Relaxed surfaces of YMnCo4 (F-43m)

Miller indices refer to the conventional cell with roughly a = 7.0 Å. A slab's termination, or an adsorbate's site, needn't be the most stable one. Unless it was free, the lattice is the bulk crystal's, which may come from another functional.

A (111) slab (12 Co, 3 Mn and 3 Y atoms, net moment 31.5 μB), relaxed in r2SCAN with the first 6 atoms held:
18
Lattice="4.9035 0 0 -2.4517 4.2465 0 0 0 25.8067" pbc="T T F"
Co 2.452 0.008 11.654
Co 1.233 2.119 11.654
Co 3.67 2.119 11.654
Mn 0 0 13.152
Co 2.452 1.416 13.644
Y 0 2.831 14.153
Co 0 1.422 7.726
Co -1.221 3.536 7.726
Co 1.221 3.536 7.726
Mn 2.452 1.416 8.945
Co 0 2.831 9.617
Y 0 0 10.135
Co 1.245 0.719 15.692
Co 3.658 0.719 15.692
Co 2.452 2.809 15.692
Mn 0 2.831 17.068
Co 0 0 17.493
Y 2.452 1.416 18.316

A (111) slab (12 Co, 3 Mn and 3 Y atoms, net moment 31.3 μB), relaxed in r2SCAN with the first 8 atoms held:
18
Lattice="4.9035 0 0 -2.4517 4.2465 0 0 0 26.8017" pbc="T T F"
Co 2.452 1.416 11.144
Y 0 2.831 11.654
Co 1.219 0.704 13.158
Co 3.685 0.704 13.158
Co 2.452 2.839 13.158
Mn 0 2.831 14.656
Co 0 0 15.148
Y 2.452 1.416 15.657
Y 0 0 7.572
Co 2.452 0.006 9.102
Co 1.231 2.12 9.102
Co 3.673 2.12 9.102
Mn 0 0 10.526
Co 0 1.375 17.25
Co -1.261 3.559 17.25
Co 1.261 3.559 17.25
Mn 2.452 1.416 18.553
Co 0 2.831 18.983

A (100) slab (24 Co, 6 Mn and 6 Y atoms, net moment 61.7 μB), relaxed in r2SCAN:
36
Lattice="6.9346 0 0 0 6.9346 0 0 0 25.7018" pbc="T T F"
Mn 5.201 1.734 7.926
Co 2.722 0.982 8.678
Co 0.745 2.485 8.678
Co 5.952 4.215 8.674
Co 4.45 6.187 8.674
Y 3.211 3.718 9.089
Y 0.256 6.684 9.089
Co 4.361 0.905 10.271
Co 6.041 2.563 10.271
Co 0.815 4.281 10.343
Co 2.652 6.121 10.343
Mn 1.734 1.734 11.035
Mn 5.201 5.201 10.99
Co 6.143 0.805 11.919
Co 4.259 2.662 11.919
Co 2.588 4.336 11.973
Co 0.88 6.066 11.973
Y 3.542 0 12.851
Y 6.86 3.467 12.851
Co 0.88 0.869 13.729
Co 2.588 2.598 13.729
Co 4.259 4.272 13.782
Co 6.143 6.129 13.782
Mn 5.201 1.734 14.712
Mn 1.734 5.201 14.667
Co 2.652 0.814 15.359
Co 0.815 2.654 15.359
Co 6.041 4.372 15.431
Co 4.361 6.03 15.431
Y 0.256 0.25 16.613
Y 3.211 3.217 16.613
Co 4.45 0.748 17.028
Co 5.952 2.719 17.028
Co 0.745 4.449 17.024
Co 2.722 5.952 17.024
Mn 5.201 5.201 17.776

A (110) slab (20 Co, 5 Mn and 5 Y atoms, net moment 52.1 μB), relaxed in r2SCAN:
30
Lattice="4.9035 0 0 0 6.9346 0 0 0 27.5442" pbc="T T F"
Co 0 2.82 7.863
Y 0 6.808 8.519
Mn 2.452 1.875 8.926
Co 1.255 4.349 9.018
Co 3.648 4.349 9.018
Co 2.452 6.146 9.948
Co 0 2.463 10.058
Mn 0 5.258 11.193
Co 1.232 0.79 11.25
Co 3.672 0.79 11.25
Y 2.452 3.463 11.383
Co 2.452 6.071 12.521
Co 0 2.548 12.552
Mn 2.452 1.675 13.772
Co 1.202 4.335 13.772
Co 3.701 4.335 13.772
Y 0 6.888 13.772
Co 0 2.548 14.992
Co 2.452 6.071 15.023
Y 2.452 3.463 16.162
Co 1.232 0.79 16.294
Co 3.672 0.79 16.294
Mn 0 5.258 16.351
Co 0 2.463 17.486
Co 2.452 6.146 17.596
Co 1.255 4.349 18.526
Co 3.648 4.349 18.526
Mn 2.452 1.875 18.618
Y 0 6.808 19.025
Co 0 2.82 19.681

A (311) slab (20 Co, 5 Mn and 5 Y atoms, net moment 52.1 μB), relaxed in r2SCAN with the first 11 atoms held:
30
Lattice="4.9035 0 0 -2.4517 8.1315 0 0 0 24.9717" pbc="T T F"
Co 1.233 2.585 10.792
Co 3.67 2.585 10.792
Co 0 6.649 10.78
Mn 2.452 5.175 11.049
Co 2.452 0.748 11.832
Y 0 4.435 12.617
Co 2.452 2.953 12.871
Co -1.233 7.02 12.883
Co 1.233 7.02 12.883
Mn 0 1.478 13.14
Co 2.452 5.183 13.923
Co 2.452 8.05 7.855
Y 2.452 3.681 8.243
Co 0 2.07 8.766
Co -1.237 6.248 8.835
Co 1.237 6.248 8.835
Mn 2.452 0.661 8.969
Co 0 4.353 9.688
Y -2.452 8.131 10.573
Y 2.452 0.757 14.654
Co 1.255 3.394 15.029
Co 3.649 3.394 15.029
Co 2.452 7.321 14.992
Mn 0 5.892 15.253
Co 0 1.489 16.093
Co 0 3.585 16.917
Co -1.148 7.786 16.866
Co 1.148 7.786 16.866
Y 2.452 5.232 17.086
Mn 2.452 2.11 17.203

A (331) slab (28 Co, 7 Mn and 7 Y atoms, net moment 72.9 μB), relaxed in r2SCAN with the first 16 atoms held:
42
Lattice="4.9035 0 0 2.4517 10.6869 0 0 0 26.2315" pbc="T T F"
Y 2.452 3.937 11.025
Co 1.233 1.401 11.623
Co 3.67 1.401 11.623
Co 2.452 6.753 11.613
Mn 2.452 9.562 12.218
Co 4.903 3.381 12.423
Y 4.903 7.875 12.616
Co 2.452 0.003 13.204
Co 3.685 5.338 13.213
Co 6.122 5.338 13.213
Mn 2.452 2.812 13.809
Co 2.452 7.319 14.014
Y 4.903 1.125 14.207
Co 4.903 3.941 14.795
Co 3.67 9.276 14.804
Co 6.137 9.276 14.804
Y 4.903 6.652 7.681
Co 4.903 2.532 7.791
Co 1.264 4.283 8.511
Co 3.639 4.283 8.511
Co 4.903 9.429 8.66
Mn 2.452 1.814 8.991
Co 2.452 6.189 9.159
Y 2.452 10.602 9.261
Co 4.903 2.718 10.017
Co 3.658 8.056 10.003
Co 6.149 8.056 10.003
Mn 4.903 5.673 10.53
Co 4.903 10.177 10.814
Mn 4.903 6.89 15.477
Co 2.452 0.494 15.663
Y 2.452 5.067 15.735
Co 1.195 2.527 16.45
Co 3.708 2.527 16.45
Co 2.452 8.006 16.455
Mn 4.903 0.104 16.93
Co 4.903 4.47 17.23
Co 3.653 6.401 17.74
Co 6.154 6.401 17.74
Y 4.903 8.992 17.715
Co 2.452 1.222 17.829
Mn 2.452 3.942 18.38

A (211) slab (32 Co, 8 Mn and 8 Y atoms, net moment 83.3 μB), relaxed in r2SCAN with the first 18 atoms held:
48
Lattice="4.9035 0 0 0 12.011 0 0 0 25.9121" pbc="T T F"
Y 0 0 11.185
Co 0 4.513 11.185
Mn 0 9.008 11.185
Co 2.452 10.507 11.176
Co 1.233 2.499 11.897
Co 3.67 2.499 11.897
Co 2.452 0.509 12.6
Mn 2.452 5.005 12.6
Co 0 6.503 12.592
Y 2.452 8.007 12.6
Co 1.219 10.507 13.312
Co 3.685 10.507 13.312
Mn 0 1.001 14.016
Co 2.452 2.499 14.007
Y 0 4.004 14.016
Co 0 8.517 14.016
Co 1.233 6.503 14.728
Co 3.67 6.503 14.728
Co 1.248 2.34 7.822
Co 3.655 2.34 7.822
Y 0 8.223 8.145
Co 0 0.425 8.332
Mn 0 5.028 8.484
Co 2.452 6.579 8.544
Co 1.256 10.587 9.062
Co 3.647 10.587 9.062
Mn 2.452 0.932 9.61
Co 2.452 8.594 9.7
Co 0 2.469 9.777
Y 2.452 3.988 9.766
Co 1.173 6.545 10.443
Co 3.73 6.545 10.443
Co 0 10.423 15.44
Y 2.452 12.008 15.409
Co 2.452 4.544 15.462
Mn 2.452 8.954 15.489
Co 1.252 2.564 16.189
Co 3.651 2.564 16.189
Mn 0 4.956 16.691
Co 2.452 6.579 16.781
Co 0 0.556 16.947
Y 0 7.894 17.14
Co 1.24 10.626 17.471
Co 3.664 10.626 17.471
Co 2.452 8.685 17.961
Mn 2.452 1.076 18.118
Co 0 2.588 18.101
Y 2.452 4.335 18.354

A (210) slab (28 Co, 7 Mn and 7 Y atoms, net moment 72.4 μB), relaxed in r2SCAN with the first 15 atoms held:
42
Lattice="6.9346 0 0 -3.4673 7.7531 0 0 0 25.7689" pbc="T T F"
Mn 1.734 0.775 11.141
Co 0.862 3.487 11.522
Co 2.606 7.359 11.531
Y 0 6.202 11.916
Co 4.329 1.165 12.311
Co 2.606 5.046 12.302
Mn -1.734 3.877 12.692
Co 2.606 2.707 13.082
Co -2.606 6.588 13.073
Y 0 1.551 13.467
Co 2.606 0.395 13.852
Co 0.862 4.266 13.862
Mn 1.734 6.978 14.242
Co 4.329 1.936 14.623
Co -0.862 5.808 14.632
Co 2.667 3.548 7.792
Co 0.634 7.506 7.827
Mn 5.152 2.434 8.183
Y -3.355 7.751 8.492
Co 2.633 1.357 8.574
Co 4.318 5.004 8.554
Co 0.793 2.723 9.162
Co -0.882 6.569 9.235
Mn 1.624 5.424 9.451
Co 4.437 0.37 9.941
Co -0.774 4.253 9.914
Y 3.465 3.154 10.418
Co -0.81 1.919 10.708
Co 4.288 5.884 10.718
Y 3.41 4.661 14.942
Co -0.847 3.538 15.394
Co -2.51 7.405 15.398
Mn 1.693 2.325 15.852
Co 6.047 1.204 16.146
Co 0.813 5.032 16.28
Co 4.277 2.877 16.814
Y 3.578 0.081 16.91
Co 2.591 6.524 16.859
Mn -1.877 5.462 17.144
Co 0.692 0.287 17.522
Co 2.552 4.188 17.544
Y -0.162 3.065 18.155
